Relaxed structures: Mo12PtGe3

One point defect at a time was put into Mo12PtGe3: Ge vacancy (site 2 of 2); Mo vacancy (site 3 of 5). The perfect cell has 32 atoms. Its lattice was held, and the atoms relaxed.

A neutral Ge vacancy (site 2 of 2) in Mo12PtGe3 (Pmmm), 32-atom cell, relaxed in r2SCAN:
{"group": "Fmm2", "cell": {"a": 9.885, "b": 9.899, "c": 19.815}, "sites": [["Ge", "4a", 0, 0, 0.3737], ["Ge", "4a", 0, 0, 0.6253], ["Ge", "4a", 0, 0, 0.8762], ["Ge", "8b", 0.25, 0.25, 0.2499], ["Mo", "8c", 0, 0.1205, 0.0027], ["Mo", "8c", 0, 0.1222, 0.5004], ["Mo", "8c", 0, 0.1236, 0.2477], ["Mo", "8c", 0, 0.1256, 0.7496], ["Mo", "8d", 0.2451, 0, 0.1863], ["Mo", "8d", 0.2473, 0, 0.0645], ["Mo", "8d", 0.2489, 0, 0.8117], ["Mo", "8d", 0.25, 0, 0.4364], ["Mo", "16e", 0.1223, 0.2454, 0.1261], ["Mo", "16e", 0.123, 0.2499, 0.3743], ["Pt", "8b", 0.25, 0.25, 0.4997]]}

A neutral Ge vacancy (site 2 of 2) in Mo12PtGe3 (Pmmm), 32-atom cell, relaxed in PBEsol:
{"group": "Fmm2", "cell": {"a": 9.832, "b": 9.843, "c": 19.713}, "sites": [["Ge", "4a", 0, 0, 0.3737], ["Ge", "4a", 0, 0, 0.6254], ["Ge", "4a", 0, 0, 0.8761], ["Ge", "8b", 0.25, 0.25, 0.2498], ["Mo", "8c", 0, 0.1207, 0.0026], ["Mo", "8c", 0, 0.1225, 0.5004], ["Mo", "8c", 0, 0.1236, 0.2477], ["Mo", "8c", 0, 0.1258, 0.7496], ["Mo", "8d", 0.2449, 0, 0.1865], ["Mo", "8d", 0.2473, 0, 0.0645], ["Mo", "8d", 0.2491, 0, 0.8115], ["Mo", "8d", 0.25, 0, 0.9365], ["Mo", "16e", 0.1226, 0.2455, 0.1259], ["Mo", "16e", 0.1232, 0.2499, 0.3744], ["Pt", "8b", 0.25, 0.25, 0.4998]]}

A neutral Mo vacancy (site 3 of 5) in Mo12PtGe3 (Pmmm), 32-atom cell, relaxed in r2SCAN:
{"group": "Fmm2", "cell": {"a": 9.885, "b": 9.899, "c": 19.815}, "sites": [["Ge", "8c", 0, 0.249, 0.0001], ["Ge", "8d", 0.2407, 0, 0.872], ["Ge", "8d", 0.2496, 0, 0.6242], ["Mo", "4a", 0, 0, 0.0587], ["Mo", "4a", 0, 0, 0.1866], ["Mo", "4a", 0, 0, 0.315], ["Mo", "4a", 0, 0, 0.4379], ["Mo", "4a", 0, 0, 0.5668], ["Mo", "4a", 0, 0, 0.6931], ["Mo", "4a", 0, 0, 0.9321], ["Mo", "16e", 0.1263, 0.2492, 0.1247], ["Mo", "16e", 0.1277, 0.2483, 0.3766], ["Mo", "16e", 0.2473, 0.1217, 0.2489], ["Mo", "16e", 0.248, 0.125, 0.4996], ["Pt", "8c", 0, 0.2474, 0.7521]]}

A neutral Mo vacancy (site 3 of 5) in Mo12PtGe3 (Pmmm), 32-atom cell, relaxed in PBEsol:
{"group": "Fmm2", "cell": {"a": 9.832, "b": 9.843, "c": 19.713}, "sites": [["Ge", "8c", 0, 0.2487, 0.0001], ["Ge", "8d", 0.2403, 0, 0.8719], ["Ge", "8d", 0.2495, 0, 0.6242], ["Mo", "4a", 0, 0, 0.0587], ["Mo", "4a", 0, 0, 0.1867], ["Mo", "4a", 0, 0, 0.315], ["Mo", "4a", 0, 0, 0.4383], ["Mo", "4a", 0, 0, 0.5664], ["Mo", "4a", 0, 0, 0.6934], ["Mo", "4a", 0, 0, 0.932], ["Mo", "16e", 0.1261, 0.2495, 0.1248], ["Mo", "16e", 0.1272, 0.2481, 0.3764], ["Mo", "16e", 0.2473, 0.1219, 0.249], ["Mo", "16e", 0.2482, 0.125, 0.4996], ["Pt", "8c", 0, 0.2478, 0.7519]]}
